Relaxed structures: Fm-3m Pt(111) on R-3m Bi2Te3(0001)

7 cells of Pt(111) on 3 of Bi2Te3(0001), with [2-31] along [10-10]; the film is strained by +3.4% and +3.4% in the plane and −3.9% along its normal. The learned potential PET-MAD placed the film on the substrate, for up to three pairs of terminations. DFT then relaxed up to 6 Å on each side of the interface, with the rest of the substrate held and the rest of the film rigid, and the same atoms of each slab alone.

The strained slab of Fm-3m Pt(111) alone (Pt42), relaxed in r2SCAN+rVV10:
42
Lattice="0 7.6092 0 -6.5898 -3.8046 0 0 0 24" pbc="T T F"
Pt -6.293 -2.89 6.591
Pt -5.351 -0.172 6.592
Pt -2.527 0.371 6.592
Pt -4.41 2.545 6.592
Pt -1.586 3.089 6.592
Pt -3.468 5.263 6.592
Pt -0.644 5.806 6.592
Pt -5.038 -1.802 8.79
Pt -2.214 -1.258 8.79
Pt -4.097 0.916 8.79
Pt -1.272 1.459 8.79
Pt -5.979 3.09 8.79
Pt -3.155 3.633 8.79
Pt -0.331 4.177 8.79
Pt -3.78 -0.713 10.935
Pt -0.956 -0.17 10.935
Pt -5.663 1.461 10.935
Pt -2.839 2.004 10.935
Pt -0.015 2.548 10.935
Pt -4.722 4.178 10.935
Pt -1.897 4.722 10.935
Pt -6.289 -2.889 13.082
Pt -5.348 -0.171 13.082
Pt -2.523 0.372 13.082
Pt -4.406 2.546 13.082
Pt -1.582 3.09 13.082
Pt -3.465 5.264 13.082
Pt -0.641 5.808 13.082
Pt -5.037 -1.803 15.24
Pt -2.213 -1.259 15.24
Pt -4.096 0.915 15.24
Pt -1.272 1.458 15.24
Pt -5.979 3.089 15.24
Pt -3.154 3.633 15.24
Pt -0.33 4.176 15.24
Pt -3.787 -0.717 17.433
Pt -0.963 -0.174 17.433
Pt -5.67 1.457 17.433
Pt -2.846 2 17.433
Pt -0.022 2.544 17.433
Pt -4.729 4.174 17.433
Pt -1.904 4.718 17.433
